Relaxed structures: P4/mmm MnAl(001) on C2/m Al2O3(100)

2 cells of MnAl(001) on 1 of Al2O3(100), with [100] along [010]; the film is strained by +4.0% and +0.5% in the plane and −2.5% along its normal. The learned potential PET-MAD placed the film on the substrate, for up to three pairs of terminations. DFT then relaxed up to 6 Å on each side of the interface, with the rest of the substrate held and the rest of the film rigid, and the same atoms of each slab alone.

The interface (24 Al, 8 Mn and 24 O atoms), relaxed in r2SCAN+rVV10:
56
Lattice="2.9028 0 0 0 5.6097 0 0 0 50.4" pbc="T T F"
O 1.452 1.139 7.689
O 1.451 4.311 7.714
Al 0 5.534 7.948
Al 1.452 2.719 8.528
O 0.001 2.703 9.543
O 0.001 5.559 9.767
Al 1.452 5.522 10.733
Al 0.001 2.798 11.425
O 1.452 3.965 11.517
O 1.452 1.454 11.622
O 0 2.636 13.371
O 0 0.106 13.499
Al 1.451 1.284 13.541
Al 0 4.162 14.309
O 1.451 4.113 15.29
O 1.451 1.406 15.399
Al 0 1.357 16.381
Al 1.451 4.235 17.149
O 0 5.413 17.191
O 0 2.883 17.319
O 1.451 4.061 19.072
O 1.451 1.531 19.201
Al 0 2.709 19.242
Al 1.451 5.587 20.01
O 0 5.538 20.992
O 0 2.831 21.101
Al 1.451 2.782 22.083
Al 0 0.05 22.851
O 1.451 1.228 22.893
O 1.451 4.308 23.021
O 0 5.492 24.786
O 0 2.954 24.898
Al 1.451 4.13 24.942
Al 0 1.409 25.732
O 1.451 1.375 26.718
O 1.451 4.239 26.8
Al 0 4.213 27.778
Al 1.451 1.401 28.6
O 0 2.67 28.646
O 0 0.133 28.67
Mn 0 0.049 30.833
Mn 0 2.756 30.83
Al 1.452 4.206 32.501
Al 1.452 1.403 32.566
Mn 0 2.817 34.268
Mn 0 5.596 34.265
Al 1.452 1.402 36.005
Al 1.452 4.206 36.005
Mn 0 2.804 37.721
Mn 0 5.609 37.721
Al 1.452 1.402 39.437
Al 1.452 4.206 39.437
Mn 0 2.804 41.154
Mn 0 5.609 41.154
Al 1.452 1.402 42.87
Al 1.452 4.206 42.87

The strained slab of P4/mmm MnAl(001) alone (8 Al and 8 Mn atoms), relaxed in r2SCAN+rVV10:
16
Lattice="2.9028 0 0 0 5.6097 0 0 0 25.6" pbc="T T F"
Mn 0.002 2.793 6.794
Mn 0.002 5.598 6.794
Al 1.454 1.391 8.51
Al 1.454 4.195 8.51
Mn 0.002 2.793 10.226
Mn 0.002 5.598 10.226
Al 1.454 1.391 11.942
Al 1.454 4.195 11.942
Mn 0.002 2.793 13.658
Mn 0.002 5.598 13.658
Al 1.454 1.391 15.374
Al 1.454 4.195 15.374
Mn 0.002 2.793 17.09
Mn 0.002 5.598 17.09
Al 1.454 1.391 18.806
Al 1.454 4.195 18.806

The interface (24 Al, 8 Mn and 24 O atoms), relaxed in r2SCAN+rVV10:
56
Lattice="2.9028 0 0 0 5.6097 0 0 0 50.4" pbc="T T F"
O 1.452 1.139 7.686
O 1.451 4.311 7.71
Al 0 5.534 7.944
Al 1.452 2.719 8.524
O 0.001 2.703 9.539
O 0.001 5.559 9.763
Al 1.452 5.522 10.73
Al 0.001 2.798 11.421
O 1.452 3.965 11.513
O 1.452 1.454 11.619
O 0 2.636 13.367
O 0 0.106 13.495
Al 1.451 1.284 13.537
Al 0 4.162 14.305
O 1.451 4.113 15.287
O 1.451 1.406 15.396
Al 0 1.357 16.377
Al 1.451 4.235 17.145
O 0 5.413 17.187
O 0 2.883 17.315
O 1.451 4.061 19.069
O 1.451 1.531 19.197
Al 0 2.709 19.239
Al 1.451 5.587 20.007
O 0 5.538 20.988
O 0 2.831 21.097
Al 1.451 2.782 22.079
Al 0 0.05 22.847
O 1.451 1.228 22.889
O 1.451 4.308 23.017
O 2.902 5.483 24.78
O 2.902 2.944 24.9
Al 1.451 4.123 24.938
Al 2.903 1.398 25.729
O 1.451 1.373 26.722
O 1.452 4.23 26.8
Al 0 4.207 27.777
Al 1.451 1.396 28.612
O 0 2.663 28.647
O 0 0.129 28.674
Al 0 2.838 30.701
Al 0 5.567 30.704
Mn 1.451 1.4 32.1
Mn 1.451 4.2 32.184
Al 0 0.005 33.852
Al 0 2.791 33.853
Mn 1.451 1.398 35.583
Mn 1.451 4.203 35.583
Al 2.903 2.8 37.299
Al 2.903 5.605 37.299
Mn 1.451 1.398 39.015
Mn 1.451 4.203 39.015
Al 2.903 2.8 40.731
Al 2.903 5.605 40.731
Mn 1.451 1.398 42.447
Mn 1.451 4.203 42.447

The strained slab of P4/mmm MnAl(001) alone (8 Al and 8 Mn atoms), relaxed in r2SCAN+rVV10:
16
Lattice="2.9028 0 0 0 5.6097 0 0 0 25.6" pbc="T T F"
Al 0.008 2.792 6.85
Al 0.008 5.597 6.85
Mn 1.46 1.39 8.498
Mn 1.46 4.195 8.498
Al 0.008 2.792 10.219
Al 0.008 5.597 10.219
Mn 1.46 1.39 11.942
Mn 1.46 4.195 11.942
Al 0.008 2.792 13.658
Al 0.008 5.597 13.658
Mn 1.46 1.39 15.374
Mn 1.46 4.195 15.374
Al 0.008 2.792 17.09
Al 0.008 5.597 17.09
Mn 1.46 1.39 18.806
Mn 1.46 4.195 18.806
